Relaxed structures from a DFT study of the As vacancy at the As core of the 90° Shockley partial in GaAs (F-43m)

They can include metastable forms and reference structures, such as a clean host or a free molecule. Learned potentials proposed many of the starting structures, and made any amorphous part.

The defect in the dipole's cell (As287Ga288, charge +3), relaxed in r2SCAN:
575
Lattice="19.6274 -19.6999 0.0151 21.968 19.6999 -0.0305 0 0 16.0337" pbc="T T T"
As 20.432 -16.823 0.027
Ga 22.722 -15.993 0.02
As 15.682 -13.518 0.026
As 22.615 -13.542 0.011
Ga 18.004 -12.7 0.021
As 10.983 -10.248 0.027
As 17.971 -10.241 0.013
Ga 13.317 -9.412 0.005
Ga 20.29 -9.428 0.006
As 20.325 -6.968 0.002
Ga 8.598 -6.128 0.021
Ga 15.705 -6.139 0.002
As 8.507 -3.665 0.024
As 15.83 -3.681 -0.003
Ga 3.806 -2.874 0.023
Ga 18.193 -2.865 -0.003
As 18.54 -0.42 -0.005
Ga 1.099 0.423 0.035
As 35.439 2.88 0.044
As 14.355 3 -0.009
Ga 37.767 3.726 0.015
Ga 16.646 3.755 -0.011
As 30.625 6.076 0.024
As 16.71 6.19 -0.002
As 23.587 6.167 -0.01
Ga 19.004 7.001 -0.01
Ga 25.918 6.974 -0.005
Ga 32.952 6.965 0.012
As 19.019 9.449 0.001
As 25.95 9.435 -0.003
Ga 14.423 10.202 0.017
Ga 21.319 10.271 -0.007
Ga 28.277 10.251 0.011
As 21.274 12.728 -0.001
As 28.248 12.719 -0.001
Ga 16.658 13.512 0.018
Ga 23.58 13.544 -0.005
As 23.465 16.001 -0.006
Ga 18.811 16.833 0.02
As 36.17 -3.724 0.061
Ga 31.725 -3.489 0.107
As 3.453 -0.419 0.076
As 38.065 -0.415 0.051
Ga 7.893 0.423 0.076
Ga 35.697 0.428 0.138
Ga 30.585 3.582 0.098
As 14.387 12.649 0.053
Ga 13.905 0.617 0.239
Ga 11.625 0.614 1.335
As 12.236 -3.575 1.865
As 29.165 -0.531 1.875
Ga 24.372 0.424 1.914
As 10.969 2.932 1.902
Ga 8.7 7.004 1.947
As 16.985 -16.804 2.039
Ga 19.289 -15.974 2.031
As 19.172 -13.524 2.022
As 26.041 -13.507 1.99
Ga 14.493 -12.716 2.033
Ga 21.475 -12.706 2.014
As 21.439 -10.252 2.007
As 28.3 -10.266 1.983
As 14.476 -10.241 2.018
Ga 30.611 -9.522 1.993
Ga 9.819 -9.395 2.035
Ga 16.81 -9.42 2.019
Ga 23.74 -9.431 2.004
As 30.586 -7.091 1.993
As 16.846 -6.954 2.019
As 23.77 -6.976 1.997
As 9.828 -6.903 2.022
Ga 26.075 -6.174 1.993
Ga 12.176 -6.062 1.952
Ga 19.183 -6.145 2.008
As 5.018 -3.677 2.034
As 19.314 -3.684 2.009
As 26.189 -3.713 1.979
Ga 21.653 -2.851 1.989
Ga 28.5 -2.924 2.008
Ga 14.675 -2.822 1.981
Ga 35.029 -2.838 2.05
As 22.003 -0.405 1.969
Ga 17.492 0.433 2.013
Ga 39.254 0.441 2.006
As 4.235 2.873 2.01
As 17.72 2.882 1.995
As 24.654 2.873 1.97
Ga 34.211 3.645 2.049
Ga 20.028 3.712 1.99
Ga 27.028 3.666 1.983
Ga 6.488 3.758 1.967
Ga 13.216 3.821 1.973
As 27.1 6.133 1.989
As 34.123 6.121 2.016
As 13.27 6.237 1.997
As 20.129 6.166 1.994
Ga 29.451 6.924 2.034
Ga 15.575 6.988 2.002
Ga 22.439 6.994 1.993
As 15.577 9.425 2.014
As 29.47 9.416 2.011
As 22.471 9.451 1.998
Ga 17.865 10.255 2.003
Ga 24.787 10.27 1.999
As 17.819 12.707 2.009
As 24.757 12.732 2.001
Ga 20.109 13.538 2.002
Ga 27.077 13.559 2.005
As 19.987 15.992 2.003
Ga 22.274 16.821 1.994
As 21.952 19.277 1.998
Ga 32.857 -6.274 2.079
Ga 7.34 -2.812 2.067
As 34.352 -0.457 2.052
As 15.185 -0.403 2.061
Ga 4.628 0.429 2.071
As 31.827 2.733 2.092
As 32.809 -3.789 2.199
As 7.02 -0.356 2.204
Ga 31.594 0.292 2.546
As 11.762 -0.37 3.674
Ga 27.832 0.365 3.782
Ga 11.169 -2.77 3.922
As 25.472 -0.425 3.911
Ga 35.732 0.422 3.918
Ga 9.859 3.805 3.935
As 9.846 6.231 3.944
As 20.437 -16.819 4.035
Ga 22.725 -15.987 4.027
As 15.69 -13.522 4.031
As 22.615 -13.54 4.018
Ga 18.009 -12.702 4.025
Ga 24.904 -12.721 4.008
As 10.984 -10.254 4.036
As 24.86 -10.277 4.005
As 17.977 -10.246 4.018
Ga 27.154 -9.488 3.993
Ga 13.308 -9.384 4.015
Ga 20.294 -9.43 4.012
As 27.15 -7.055 3.997
As 20.332 -6.973 4.006
As 13.325 -6.895 3.99
Ga 29.456 -6.356 4.007
Ga 15.683 -6.109 4.02
Ga 22.644 -6.146 3.998
Ga 8.669 -6.02 4.032
As 29.448 -3.942 3.995
As 22.774 -3.689 3.987
As 36.197 -3.723 4.017
As 15.78 -3.64 4.027
As 8.69 -3.508 4.035
Ga 3.78 -2.885 4.028
Ga 25.091 -2.867 3.972
Ga 18.164 -2.846 4.007
As 3.442 -0.428 4.029
As 38.104 -0.409 3.977
Ga 1.115 0.429 4.015
Ga 20.882 0.432 3.994
As 28.197 2.805 3.983
As 14.295 2.884 3.959
As 21.161 2.881 3.987
As 35.449 2.875 4.032
As 7.574 2.989 3.992
Ga 16.592 3.698 3.995
Ga 23.496 3.709 3.974
Ga 37.77 3.724 4.009
As 16.685 6.15 4.003
As 23.6 6.169 3.988
Ga 12.138 7.015 3.999
Ga 18.984 6.976 3.997
Ga 25.932 6.985 3.989
Ga 32.95 6.958 4.024
As 12.126 9.442 4
As 19.007 9.429 4.001
As 25.97 9.455 3.997
Ga 14.428 10.213 4.014
Ga 21.307 10.259 4.001
Ga 28.303 10.287 4.006
As 14.406 12.655 4.044
As 21.264 12.716 4.004
As 28.304 12.775 4.001
Ga 16.673 13.522 4.008
Ga 23.569 13.534 4.001
As 23.447 15.99 3.999
Ga 18.831 16.838 3.998
As 18.521 -0.401 4.051
Ga 14.067 0.422 4.056
Ga 30.615 3.555 4.092
As 30.625 6.06 4.051
Ga 31.64 -3.062 4.261
Ga 8.045 0.604 4.267
As 31.233 -0.674 4.863
Ga 10.32 0.606 5.356
As 28.891 -0.619 5.745
Ga 24.357 0.437 5.926
As 10.947 2.924 5.916
As 16.97 -16.812 6.047
Ga 19.278 -15.984 6.041
As 19.165 -13.531 6.033
As 26.042 -13.505 6.024
Ga 14.517 -12.69 6.032
Ga 21.47 -12.715 6.025
As 21.432 -10.261 6.019
As 28.306 -10.264 5.997
As 14.489 -10.224 6.015
Ga 30.608 -9.494 6.023
Ga 9.817 -9.396 6.036
Ga 16.82 -9.416 6.019
Ga 23.732 -9.441 6.007
As 30.605 -7.064 6.027
As 16.856 -6.956 6.01
As 23.754 -6.991 6.005
As 9.826 -6.905 6.034
Ga 26.057 -6.202 6
Ga 12.172 -6.059 6.013
Ga 19.189 -6.145 6.007
As 26.127 -3.754 5.992
As 4.995 -3.703 6.024
As 19.319 -3.687 5.998
As 12.227 -3.567 6.008
Ga 28.423 -3.019 5.97
Ga 21.657 -2.855 5.988
Ga 35.094 -2.917 6.037
Ga 7.309 -2.834 6.021
As 34.843 -0.454 5.991
As 22.016 -0.41 5.977
Ga 39.264 0.436 5.978
As 4.231 2.884 6.019
As 17.704 2.873 6
As 24.638 2.882 5.977
Ga 13.238 3.724 5.97
Ga 20.023 3.701 5.989
Ga 26.998 3.683 5.961
Ga 6.498 3.759 6.023
As 27.088 6.147 5.991
As 13.259 6.167 5.986
As 20.125 6.159 5.999
As 34.164 6.163 6.025
Ga 8.706 7 5.965
Ga 15.556 6.972 6.003
Ga 22.439 6.983 5.993
Ga 29.433 6.95 6.024
As 15.569 9.416 6.015
As 22.467 9.442 6.002
As 29.462 9.433 6.013
Ga 17.863 10.24 6.002
Ga 24.784 10.257 6.001
As 17.824 12.69 6.001
As 24.747 12.718 6.003
Ga 20.109 13.537 6.007
Ga 27.066 13.538 6
As 19.991 15.994 6.001
Ga 22.278 16.826 6.004
As 21.982 19.288 5.995
Ga 32.898 -6.298 6.079
Ga 14.641 -2.791 6.054
As 6.773 -0.414 6.105
Ga 4.474 0.432 6.055
Ga 17.345 0.431 6.056
As 31.937 2.816 6.143
Ga 34.259 3.704 6.052
As 32.891 -3.868 6.153
As 14.945 -0.34 6.19
Ga 32.625 0.457 6.508
As 10.183 -0.401 7.682
Ga 27.87 0.429 7.849
Ga 10.825 -2.796 7.925
As 25.493 -0.42 7.905
Ga 9.872 3.772 7.933
As 20.436 -16.821 8.046
Ga 22.725 -15.989 8.039
As 15.684 -13.522 8.041
As 22.623 -13.536 8.029
Ga 18.005 -12.701 8.037
Ga 24.903 -12.68 8.017
As 10.982 -10.249 8.044
As 17.97 -10.243 8.029
As 24.875 -10.238 8.012
Ga 13.315 -9.413 8.022
Ga 20.288 -9.429 8.022
Ga 27.178 -9.444 7.999
As 20.321 -6.97 8.017
As 27.196 -6.996 8.003
As 13.354 -6.939 7.996
Ga 29.498 -6.212 8.017
Ga 8.595 -6.126 8.038
Ga 15.703 -6.139 8.018
Ga 22.636 -6.15 8.008
As 29.563 -3.754 8.002
As 36.229 -3.787 8.021
As 8.503 -3.664 8.042
As 15.83 -3.681 8.011
As 22.756 -3.688 8
Ga 3.804 -2.877 8.041
Ga 18.191 -2.865 8.007
Ga 25.073 -2.862 7.985
As 18.545 -0.42 8.002
As 38.24 -0.431 8.017
Ga 20.878 0.433 7.97
Ga 35.948 0.4 7.965
As 35.455 2.835 8.048
As 7.623 2.886 8.006
As 21.152 2.88 7.995
As 28.188 2.86 7.957
As 14.358 2.999 8.006
Ga 23.485 3.71 7.983
Ga 37.765 3.724 8.03
Ga 16.648 3.757 8.002
As 30.607 6.107 8.034
As 9.839 6.201 7.963
As 16.711 6.192 8.007
As 23.587 6.165 8
Ga 12.139 6.972 7.989
Ga 19.006 7.002 8.004
Ga 25.918 6.971 7.999
Ga 32.943 6.963 8.021
As 12.133 9.401 7.994
As 25.948 9.434 8.009
As 19.017 9.451 8.011
Ga 14.43 10.193 8.028
Ga 21.318 10.269 8.008
Ga 28.274 10.251 8.017
As 21.272 12.726 8.012
As 28.245 12.72 8.012
Ga 16.687 13.471 8.012
Ga 23.579 13.542 8.011
As 23.462 16 8.01
Ga 18.852 16.805 8.019
As 3.458 -0.421 8.098
Ga 1.109 0.424 8.06
Ga 7.886 0.421 8.095
Ga 30.589 3.626 8.069
As 14.409 12.629 8.064
Ga 31.871 -3.025 8.196
Ga 13.907 0.616 8.258
As 32.452 -0.645 8.741
Ga 11.629 0.612 9.346
As 34.713 -0.61 9.834
As 12.238 -3.573 9.881
As 28.746 -0.476 9.908
Ga 24.323 0.434 9.922
As 10.971 2.928 9.918
As 19.17 -13.528 10.039
As 26.04 -13.509 10.007
Ga 14.475 -12.738 10.043
Ga 21.474 -12.71 10.03
As 14.466 -10.257 10.033
As 21.435 -10.257 10.023
As 28.301 -10.269 9.998
Ga 30.61 -9.527 10.004
Ga 9.817 -9.391 10.048
Ga 16.801 -9.43 10.034
Ga 23.735 -9.435 10.018
As 30.6 -7.1 10.002
As 16.839 -6.962 10.035
As 23.759 -6.982 10.011
As 9.827 -6.9 10.037
Ga 19.174 -6.15 10.022
Ga 26.061 -6.181 9.998
Ga 12.177 -6.059 9.968
As 19.301 -3.688 10.023
As 26.15 -3.723 9.989
Ga 35.111 -3.027 10.039
Ga 21.636 -2.855 10.001
Ga 28.448 -2.938 9.981
Ga 14.679 -2.819 9.997
As 21.972 -0.407 9.982
Ga 17.505 0.432 10.027
Ga 39.27 0.441 10.038
As 4.234 2.871 10.029
As 17.723 2.883 10.009
As 24.637 2.878 9.984
Ga 34.159 3.582 10.035
Ga 20.032 3.711 10.006
Ga 27.004 3.677 9.985
Ga 6.487 3.756 9.985
Ga 13.218 3.817 9.988
As 27.089 6.142 10.003
As 34.103 6.079 10.02
As 13.272 6.232 10.012
As 20.129 6.167 10.011
Ga 8.699 7.002 9.962
Ga 15.58 6.979 10.017
Ga 22.441 6.99 10.009
Ga 29.433 6.952 10.037
As 15.583 9.412 10.028
As 22.468 9.449 10.016
As 29.462 9.435 10.025
Ga 17.871 10.246 10.023
Ga 24.786 10.266 10.016
As 17.827 12.696 10.03
As 24.753 12.729 10.02
Ga 20.114 13.528 10.024
Ga 27.074 13.555 10.023
As 19.996 15.982 10.027
Ga 22.279 16.816 10.02
As 21.961 19.274 10.033
As 16.987 -16.809 10.056
Ga 19.291 -15.978 10.051
Ga 32.885 -6.334 10.101
As 5.013 -3.68 10.055
Ga 7.335 -2.813 10.086
As 15.195 -0.401 10.076
Ga 4.62 0.426 10.098
As 31.7 2.774 10.125
As 32.869 -3.905 10.201
As 7.012 -0.358 10.226
Ga 30.982 0.409 10.351
As 11.766 -0.37 11.688
Ga 11.172 -2.768 11.938
Ga 27.631 0.411 11.877
Ga 9.859 3.8 11.949
Ga 22.724 -15.99 12.047
As 15.677 -13.536 12.044
As 22.611 -13.544 12.035
Ga 18 -12.713 12.04
Ga 24.901 -12.726 12.025
As 10.983 -10.256 12.047
As 17.969 -10.255 12.034
As 24.855 -10.283 12.019
Ga 27.149 -9.496 12.005
Ga 13.307 -9.386 12.028
Ga 20.286 -9.439 12.027
As 27.139 -7.063 12.002
As 20.32 -6.981 12.021
As 13.325 -6.897 12.006
Ga 29.446 -6.372 11.998
Ga 22.63 -6.155 12.011
Ga 15.682 -6.11 12.037
Ga 8.669 -6.019 12.048
As 29.43 -3.956 11.96
As 22.744 -3.698 12.003
As 15.78 -3.641 12.045
Ga 25.053 -2.877 11.984
Ga 18.164 -2.847 12.028
As 25.339 -0.424 11.965
As 38.057 -0.429 11.989
Ga 20.885 0.431 12.026
Ga 35.682 0.422 11.987
As 28.139 2.831 12.014
As 14.298 2.883 11.976
As 21.16 2.88 12.009
As 35.42 2.867 12.034
As 7.574 2.985 12.008
Ga 16.596 3.696 12.013
Ga 23.495 3.706 12
Ga 37.764 3.709 12.019
As 16.687 6.147 12.023
As 9.845 6.225 11.959
As 23.599 6.167 12.01
Ga 12.138 7.005 12.013
Ga 18.986 6.976 12.018
Ga 25.93 6.983 12.011
Ga 32.944 6.955 12.025
As 12.127 9.428 12.011
As 19.006 9.431 12.029
As 25.969 9.453 12.017
Ga 14.438 10.172 12.039
Ga 21.307 10.258 12.024
Ga 28.301 10.289 12.028
As 21.261 12.716 12.032
As 28.303 12.776 12.021
Ga 16.684 13.485 12.045
Ga 23.566 13.532 12.025
As 23.442 15.989 12.029
Ga 18.84 16.818 12.028
As 20.435 -16.823 12.057
As 36.218 -3.76 12.072
As 8.691 -3.507 12.052
Ga 3.776 -2.887 12.052
As 3.429 -0.43 12.061
As 18.525 -0.402 12.075
Ga 1.094 0.424 12.061
Ga 14.072 0.421 12.07
Ga 30.537 3.645 12.085
As 30.595 6.117 12.071
As 14.426 12.601 12.062
Ga 31.644 -3.114 12.159
Ga 8.047 0.601 12.284
As 31.083 -0.715 12.607
Ga 10.322 0.606 13.368
As 28.845 -0.63 13.733
Ga 28.386 -3.038 13.915
Ga 32.572 0.574 13.919
As 10.947 2.924 13.932
As 19.156 -13.538 14.049
As 26.039 -13.51 14.04
Ga 14.519 -12.689 14.048
Ga 21.463 -12.722 14.041
As 21.424 -10.267 14.034
As 28.3 -10.275 14.009
As 14.487 -10.225 14.03
Ga 30.604 -9.514 14.029
Ga 16.819 -9.417 14.036
Ga 23.724 -9.449 14.02
As 30.588 -7.085 14.025
As 16.855 -6.957 14.028
As 23.74 -6.999 14.017
As 9.828 -6.907 14.05
Ga 26.041 -6.215 14.002
Ga 12.174 -6.06 14.029
Ga 19.188 -6.146 14.026
As 26.097 -3.765 13.995
As 4.998 -3.704 14.043
As 19.318 -3.689 14.021
As 12.228 -3.568 14.025
Ga 21.656 -2.858 14.018
Ga 7.311 -2.835 14.039
As 22.006 -0.412 14.028
Ga 24.341 0.438 14.013
Ga 39.16 0.426 14.043
As 4.232 2.882 14.036
As 17.705 2.873 14.021
As 24.63 2.882 14.015
Ga 13.238 3.723 13.986
Ga 20.024 3.699 14.013
Ga 26.986 3.69 14.007
Ga 6.498 3.756 14.038
As 13.259 6.166 14.005
As 20.126 6.157 14.02
As 27.084 6.15 14.026
As 34.159 6.175 14.034
Ga 8.704 6.991 13.978
Ga 15.558 6.963 14.028
Ga 22.439 6.982 14.015
As 15.572 9.405 14.048
As 22.469 9.44 14.023
As 29.461 9.438 14.042
Ga 17.861 10.243 14.035
Ga 24.785 10.256 14.022
As 24.749 12.717 14.023
Ga 20.103 13.542 14.036
Ga 27.068 13.537 14.02
As 19.977 16.003 14.047
Ga 22.267 16.831 14.034
As 21.915 19.286 14.031
As 16.955 -16.815 14.065
Ga 19.271 -15.991 14.057
Ga 9.818 -9.398 14.052
Ga 32.891 -6.353 14.069
As 32.863 -3.893 14.094
Ga 35.071 -2.944 14.069
Ga 14.642 -2.791 14.072
As 34.739 -0.469 14.09
As 6.776 -0.415 14.123
Ga 4.478 0.431 14.074
Ga 17.346 0.43 14.078
As 31.904 2.886 14.106
Ga 34.263 3.724 14.068
Ga 29.426 6.959 14.064
As 17.817 12.698 14.053
As 14.945 -0.34 14.207
As 10.189 -0.4 15.697
Ga 10.828 -2.797 15.941
As 25.578 -0.428 15.95
Ga 28.015 0.373 15.947
Ga 9.873 3.773 15.949
Ga 24.896 -12.692 16.033
As 24.859 -10.254 16.028
Ga 27.16 -9.478 16.014
As 27.147 -7.037 16.014
As 13.355 -6.939 16.013
Ga 29.447 -6.311 16.021
Ga 22.642 -6.149 16.028
As 29.409 -3.847 15.987
As 22.774 -3.687 16.023
Ga 25.096 -2.86 16.014
Ga 20.871 0.431 16.011
As 28.202 2.826 15.989
As 7.625 2.887 16.022
As 21.151 2.879 16.02
Ga 23.484 3.713 16.017
As 9.838 6.203 15.979
Ga 12.138 6.975 16.006
As 12.128 9.405 16.011
